Relaxed structures: Rh(111) on TiN(110) (rock salt structure)

The metal film is strained to fit the substrate, and the learned potential PET-MAD placed it. DFT then relaxed the substrate's upper half and the film's two nearest planes, with the rest of the film rigid.

The substrate's slab alone (30 N and 30 Ti atoms), relaxed in r2SCAN+rVV10:
60
Lattice="2.9876 4.2251 0 -8.9629 8.4503 0 0 0 27.0564" pbc="T T F"
N -4.482 4.226 5.5
N -1.494 4.226 5.5
N 1.494 4.226 5.5
N -7.469 8.451 5.5
N -4.482 8.451 5.5
Ti -1.494 2.112 5.639
Ti 1.494 2.112 5.639
Ti -4.482 6.337 5.639
Ti -1.494 6.337 5.639
Ti -4.482 10.562 5.639
N 0 2.112 6.949
Ti -2.989 4.225 6.859
Ti -0.001 4.225 6.859
Ti 2.987 4.225 6.859
N -5.975 6.338 6.949
N -2.988 6.338 6.949
N 0 6.338 6.949
Ti -5.976 8.45 6.859
Ti -2.988 8.45 6.859
N -5.975 10.563 6.949
Ti -1.494 2.113 8.447
Ti 1.494 2.113 8.447
N -4.481 4.225 8.447
N -1.494 4.225 8.447
N 1.494 4.225 8.447
Ti -4.482 6.338 8.447
Ti -1.494 6.338 8.447
N -7.469 8.45 8.447
N -4.481 8.45 8.447
Ti -4.481 10.563 8.447
N 0 2.112 9.945
N -5.975 6.337 9.945
N -2.988 6.338 9.945
N 0 6.338 9.945
N -5.975 10.563 9.945
Ti 0 0 9.971
Ti -2.987 4.225 9.971
Ti 0 4.225 9.971
Ti -5.975 8.45 9.971
Ti -2.987 8.45 9.971
Ti -1.494 2.112 11.543
Ti 1.494 2.112 11.543
N -1.494 4.225 11.459
N 1.494 4.225 11.459
Ti -4.482 6.337 11.543
Ti -1.494 6.337 11.543
N -7.469 8.45 11.459
N -4.482 8.45 11.459
N -1.494 8.45 11.459
Ti -4.482 10.562 11.543
Ti -2.988 4.224 12.769
Ti 0 4.224 12.769
Ti 2.987 4.225 12.769
Ti -5.976 8.45 12.769
Ti -2.988 8.45 12.769
N 0 2.112 12.9
N -5.975 6.337 12.9
N -2.988 6.337 12.9
N 0 6.337 12.9
N -5.975 10.563 12.9

The strained film alone (40 Rh atoms), relaxed in r2SCAN+rVV10:
40
Lattice="2.9876 4.2251 0 -8.9629 8.4503 0 0 0 27.0564" pbc="T T F"
Rh -0.507 1.208 15.277
Rh 0.987 3.32 15.277
Rh -1.702 3.743 15.277
Rh -4.391 4.165 15.277
Rh -0.208 5.856 15.277
Rh -2.897 6.278 15.277
Rh -5.586 6.701 15.277
Rh -4.092 8.813 15.277
Rh -6.781 9.236 15.277
Rh -5.287 11.348 15.277
Rh -0.471 2.768 17.423
Rh -3.16 3.191 17.423
Rh 1.023 4.881 17.423
Rh -1.666 5.304 17.423
Rh -4.355 5.726 17.423
Rh -2.861 7.839 17.423
Rh -5.55 8.261 17.423
Rh -8.239 8.684 17.423
Rh -4.056 10.374 17.423
Rh -6.745 10.796 17.423
Rh 0.767 1.794 19.564
Rh -1.922 2.216 19.564
Rh 2.261 3.907 19.564
Rh -0.428 4.329 19.564
Rh -3.117 4.751 19.564
Rh -1.623 6.864 19.564
Rh -4.312 7.287 19.564
Rh -7.001 7.709 19.564
Rh -2.818 9.399 19.564
Rh -5.507 9.822 19.564
Rh -0.627 1.231 21.752
Rh 0.866 3.343 21.752
Rh -1.823 3.766 21.752
Rh -0.329 5.878 21.752
Rh -3.018 6.301 21.752
Rh -5.706 6.723 21.752
Rh -1.524 8.413 21.752
Rh -4.213 8.836 21.752
Rh -6.901 9.258 21.752
Rh -5.408 11.371 21.752
